Relaxed crystal structures

BaZr2Al2O (P4/mmm), relaxed in r2SCAN:
{"group": "P4/mmm", "cell": {"a": 4.513, "c": 6.577}, "sites": [["Ba", "1a", 0, 0, 0], ["Zr", "2e", 0, 0.5, 0.5], ["Al", "2h", 0.5, 0.5, 0.2185], ["O", "1b", 0, 0, 0.5]]}

CsZr11Al3Sb2 (P4/mmm), relaxed in r2SCAN:
{"group": "P4/mmm", "cell": {"a": 4.396, "c": 21.981}, "sites": [["Cs", "1a", 0, 0, 0], ["Sb", "2h", 0.5, 0.5, 0.1093], ["Zr", "4i", 0, 0.5, 0.2022], ["Zr", "2g", 0, 0, 0.3013], ["Al", "2h", 0.5, 0.5, 0.3004], ["Zr", "4i", 0, 0.5, 0.4016], ["Zr", "1b", 0, 0, 0.5], ["Al", "1d", 0.5, 0.5, 0.5]]}

Cs2Zr11Al3Sb2 (I4/mmm), relaxed in r2SCAN:
{"group": "I4/mmm", "cell": {"a": 4.413, "c": 54.489}, "sites": [["Zr", "2a", 0, 0, 0], ["Al", "2b", 0, 0, 0.5], ["Zr", "8g", 0, 0.5, 0.0395], ["Zr", "4e", 0, 0, 0.0797], ["Al", "4e", 0, 0, 0.4196], ["Zr", "8g", 0, 0.5, 0.1193], ["Sb", "4e", 0, 0, 0.3427], ["Cs", "4e", 0, 0, 0.1948]]}

Cs2Zr11Al3Bi2 (I4/mmm), relaxed in r2SCAN:
{"group": "I4/mmm", "cell": {"a": 4.412, "c": 54.761}, "sites": [["Zr", "2a", 0, 0, 0], ["Al", "2b", 0, 0, 0.5], ["Zr", "8g", 0, 0.5, 0.0394], ["Zr", "4e", 0, 0, 0.0793], ["Al", "4e", 0, 0, 0.42], ["Zr", "8g", 0, 0.5, 0.1185], ["Bi", "4e", 0, 0, 0.3415], ["Cs", "4e", 0, 0, 0.1965]]}

Zr3AlO (Pm-3m), relaxed in r2SCAN:
{"group": "Pm-3m", "cell": {"a": 4.437}, "sites": [["Al", "1a", 0, 0, 0], ["Zr", "3c", 0, 0.5, 0.5], ["O", "1b", 0.5, 0.5, 0.5]]}

Cs2Zr9Ru12Al5Sb2 (P-4m2), relaxed in r2SCAN:
{"group": "P-4m2", "cell": {"a": 4.48, "c": 29.696}, "sites": [["Zr", "1a", 0, 0, 0], ["Al", "1b", 0.5, 0.5, 0], ["Ru", "2g", 0, 0.5, 0.0523], ["Ru", "2g", 0, 0.5, 0.9477], ["Al", "2e", 0, 0, 0.1039], ["Zr", "2f", 0.5, 0.5, 0.1038], ["Ru", "2g", 0, 0.5, 0.1573], ["Ru", "2g", 0, 0.5, 0.8426], ["Zr", "2e", 0, 0, 0.2066], ["Al", "2f", 0.5, 0.5, 0.208], ["Ru", "2g", 0, 0.5, 0.2631], ["Ru", "2g", 0, 0.5, 0.7348], ["Zr", "2e", 0, 0, 0.3173], ["Zr", "2f", 0.5, 0.5, 0.3145], ["Sb", "2g", 0, 0.5, 0.387], ["Cs", "2g", 0, 0.5, 0.5493]]}

Cs2Zr11Al3Sb2 (I4/mmm), relaxed in r2SCAN:
{"group": "I4/mmm", "cell": {"a": 4.427, "c": 47.793}, "sites": [["Zr", "2a", 0, 0, 0], ["Al", "2b", 0, 0, 0.5], ["Zr", "8g", 0, 0.5, 0.045], ["Zr", "4e", 0, 0, 0.0905], ["Al", "4e", 0, 0, 0.4085], ["Zr", "8g", 0, 0.5, 0.1355], ["Sb", "4e", 0, 0, 0.321], ["Cs", "4e", 0, 0, 0.2189]]}

Cs2Zr9Ru12Al5Sb2 (P-4m2), relaxed in PBEsol:
{"group": "P-4m2", "cell": {"a": 4.44, "c": 29.411}, "sites": [["Zr", "1a", 0, 0, 0], ["Al", "1b", 0.5, 0.5, 0], ["Ru", "2g", 0, 0.5, 0.0526], ["Ru", "2g", 0, 0.5, 0.9474], ["Al", "2e", 0, 0, 0.1047], ["Zr", "2f", 0.5, 0.5, 0.1046], ["Ru", "2g", 0, 0.5, 0.1581], ["Ru", "2g", 0, 0.5, 0.8418], ["Zr", "2e", 0, 0, 0.2081], ["Al", "2f", 0.5, 0.5, 0.2097], ["Ru", "2g", 0, 0.5, 0.2642], ["Ru", "2g", 0, 0.5, 0.7338], ["Zr", "2e", 0, 0, 0.3191], ["Zr", "2f", 0.5, 0.5, 0.3169], ["Sb", "2g", 0, 0.5, 0.3888], ["Cs", "2g", 0, 0.5, 0.5489]]}

Cs2Zr9Ru12Al5Sn2 (P-4m2), relaxed in PBEsol:
{"group": "P-4m2", "cell": {"a": 4.457, "c": 29.604}, "sites": [["Zr", "1a", 0, 0, 0], ["Al", "1b", 0.5, 0.5, 0], ["Ru", "2g", 0, 0.5, 0.0522], ["Ru", "2g", 0, 0.5, 0.9479], ["Al", "2e", 0, 0, 0.1036], ["Zr", "2f", 0.5, 0.5, 0.1035], ["Ru", "2g", 0, 0.5, 0.1568], ["Ru", "2g", 0, 0.5, 0.8433], ["Zr", "2e", 0, 0, 0.206], ["Al", "2f", 0.5, 0.5, 0.2073], ["Ru", "2g", 0, 0.5, 0.262], ["Ru", "2g", 0, 0.5, 0.7367], ["Zr", "2e", 0, 0, 0.3158], ["Zr", "2f", 0.5, 0.5, 0.3133], ["Sn", "2g", 0, 0.5, 0.3817], ["Cs", "2g", 0, 0.5, 0.5529]]}

Ru2ZrAl (Fm-3m), relaxed in r2SCAN:
{"group": "Fm-3m", "cell": {"a": 6.256}, "sites": [["Al", "4a", 0, 0, 0], ["Zr", "4b", 0.5, 0.5, 0.5], ["Ru", "8c", 0.25, 0.25, 0.25]]}

Cs2Zr9Ru12Al5As2 (P-4m2), relaxed in r2SCAN:
{"group": "P-4m2", "cell": {"a": 4.47, "c": 28.874}, "sites": [["Zr", "1a", 0, 0, 0], ["Al", "1b", 0.5, 0.5, 0], ["Ru", "2g", 0, 0.5, 0.0539], ["Ru", "2g", 0, 0.5, 0.9461], ["Al", "2e", 0, 0, 0.107], ["Zr", "2f", 0.5, 0.5, 0.1069], ["Ru", "2g", 0, 0.5, 0.1621], ["Ru", "2g", 0, 0.5, 0.8378], ["Zr", "2e", 0, 0, 0.2128], ["Al", "2f", 0.5, 0.5, 0.2142], ["Ru", "2g", 0, 0.5, 0.2706], ["Ru", "2g", 0, 0.5, 0.727], ["Zr", "2e", 0, 0, 0.3265], ["Zr", "2f", 0.5, 0.5, 0.3238], ["As", "2g", 0, 0.5, 0.3891], ["Cs", "2g", 0, 0.5, 0.5493]]}

Cs2Zr9Ir12Al5Sb2 (P-4m2), relaxed in r2SCAN:
{"group": "P-4m2", "cell": {"a": 4.505, "c": 29.837}, "sites": [["Zr", "1a", 0, 0, 0], ["Al", "1b", 0.5, 0.5, 0], ["Ir", "2g", 0, 0.5, 0.0514], ["Ir", "2g", 0, 0.5, 0.9482], ["Al", "2e", 0, 0, 0.104], ["Zr", "2f", 0.5, 0.5, 0.1042], ["Ir", "2g", 0, 0.5, 0.1545], ["Ir", "2g", 0, 0.5, 0.8441], ["Zr", "2e", 0, 0, 0.2083], ["Al", "2f", 0.5, 0.5, 0.2101], ["Ir", "2g", 0, 0.5, 0.2579], ["Ir", "2g", 0, 0.5, 0.7362], ["Zr", "2e", 0, 0, 0.3214], ["Zr", "2f", 0.5, 0.5, 0.3195], ["Sb", "2g", 0, 0.5, 0.3892], ["Cs", "2g", 0, 0.5, 0.5479]]}

Rb2Zr9Ru12Al5Sb2 (P-4m2), relaxed in r2SCAN:
{"group": "P-4m2", "cell": {"a": 4.478, "c": 28.997}, "sites": [["Zr", "1a", 0, 0, 0], ["Al", "1b", 0.5, 0.5, 0], ["Ru", "2g", 0, 0.5, 0.0536], ["Ru", "2g", 0, 0.5, 0.9464], ["Al", "2e", 0, 0, 0.1065], ["Zr", "2f", 0.5, 0.5, 0.1064], ["Ru", "2g", 0, 0.5, 0.1611], ["Ru", "2g", 0, 0.5, 0.8388], ["Zr", "2e", 0, 0, 0.2117], ["Al", "2f", 0.5, 0.5, 0.2131], ["Ru", "2g", 0, 0.5, 0.2695], ["Ru", "2g", 0, 0.5, 0.7283], ["Zr", "2e", 0, 0, 0.325], ["Zr", "2f", 0.5, 0.5, 0.3223], ["Sb", "2g", 0, 0.5, 0.397], ["Rb", "2g", 0, 0.5, 0.5468]]}

Cs2Zr9Ru12Al5Bi2 (P-4m2), relaxed in PBEsol:
{"group": "P-4m2", "cell": {"a": 4.442, "c": 29.814}, "sites": [["Zr", "1a", 0, 0, 0], ["Al", "1b", 0.5, 0.5, 0], ["Ru", "2g", 0, 0.5, 0.0518], ["Ru", "2g", 0, 0.5, 0.9481], ["Al", "2e", 0, 0, 0.1032], ["Zr", "2f", 0.5, 0.5, 0.1031], ["Ru", "2g", 0, 0.5, 0.1559], ["Ru", "2g", 0, 0.5, 0.844], ["Zr", "2e", 0, 0, 0.2053], ["Al", "2f", 0.5, 0.5, 0.2067], ["Ru", "2g", 0, 0.5, 0.2607], ["Ru", "2g", 0, 0.5, 0.7373], ["Zr", "2e", 0, 0, 0.3147], ["Zr", "2f", 0.5, 0.5, 0.3124], ["Bi", "2g", 0, 0.5, 0.387], ["Cs", "2g", 0, 0.5, 0.5504]]}

Cs2Zr9Ru12Al5Sb2 (P-4m2), relaxed in r2SCAN:
{"group": "P-4m2", "cell": {"a": 4.51, "c": 32.243}, "sites": [["Zr", "1a", 0, 0, 0], ["Al", "1b", 0.5, 0.5, 0], ["Ru", "2g", 0, 0.5, 0.0492], ["Ru", "2g", 0, 0.5, 0.9511], ["Zr", "2e", 0, 0, 0.0994], ["Zr", "2f", 0.5, 0.5, 0.0991], ["Ru", "2g", 0, 0.5, 0.15], ["Ru", "2g", 0, 0.5, 0.8505], ["Zr", "2e", 0, 0, 0.1989], ["Al", "2f", 0.5, 0.5, 0.1976], ["Ru", "2g", 0, 0.5, 0.2481], ["Ru", "2g", 0, 0.5, 0.7516], ["Al", "2e", 0, 0, 0.2908], ["Zr", "2f", 0.5, 0.5, 0.2941], ["Sb", "2g", 0, 0.5, 0.35], ["Cs", "2g", 0, 0.5, 0.5865]]}

Cs2Zr9Ru12Al5Sb2 (P3m1), relaxed in r2SCAN:
{"group": "P3m1", "cell": {"a": 4.472, "c": 37.518}, "sites": [["Cs", "1c", "2/3", "1/3", 0.0694], ["Sb", "1b", "1/3", "2/3", 0.1389], ["Zr", "1a", 0, 0, 0.1814], ["Ru", "1b", "1/3", "2/3", 0.2089], ["Al", "1c", "2/3", "1/3", 0.2331], ["Ru", "1a", 0, 0, 0.2551], ["Zr", "1b", "1/3", "2/3", 0.2789], ["Ru", "1c", "2/3", "1/3", 0.3061], ["Zr", "1a", 0, 0, 0.3314], ["Ru", "1b", "1/3", "2/3", 0.3568], ["Zr", "1c", "2/3", "1/3", 0.3843], ["Ru", "1a", 0, 0, 0.4078], ["Al", "1b", "1/3", "2/3", 0.4303], ["Ru", "1c", "2/3", "1/3", 0.4526], ["Al", "1a", 0, 0, 0.4751], ["Al", "1c", "2/3", "1/3", 0.5185], ["Ru", "1a", 0, 0, 0.5408], ["Zr", "1b", "1/3", "2/3", 0.5593], ["Ru", "1c", "2/3", "1/3", 0.5889], ["Zr", "1a", 0, 0, 0.6138], ["Ru", "1b", "1/3", "2/3", 0.6392], ["Zr", "1c", "2/3", "1/3", 0.6667], ["Ru", "1a", 0, 0, 0.6883], ["Al", "1b", "1/3", "2/3", 0.7123], ["Ru", "1c", "2/3", "1/3", 0.7381], ["Zr", "1a", 0, 0, 0.7596], ["Ru", "1b", "1/3", "2/3", 0.7839], ["Zr", "1c", "2/3", "1/3", 0.8153], ["Sb", "1b", "1/3", "2/3", 0.855], ["Cs", "1a", 0, 0, 0.9245]]}
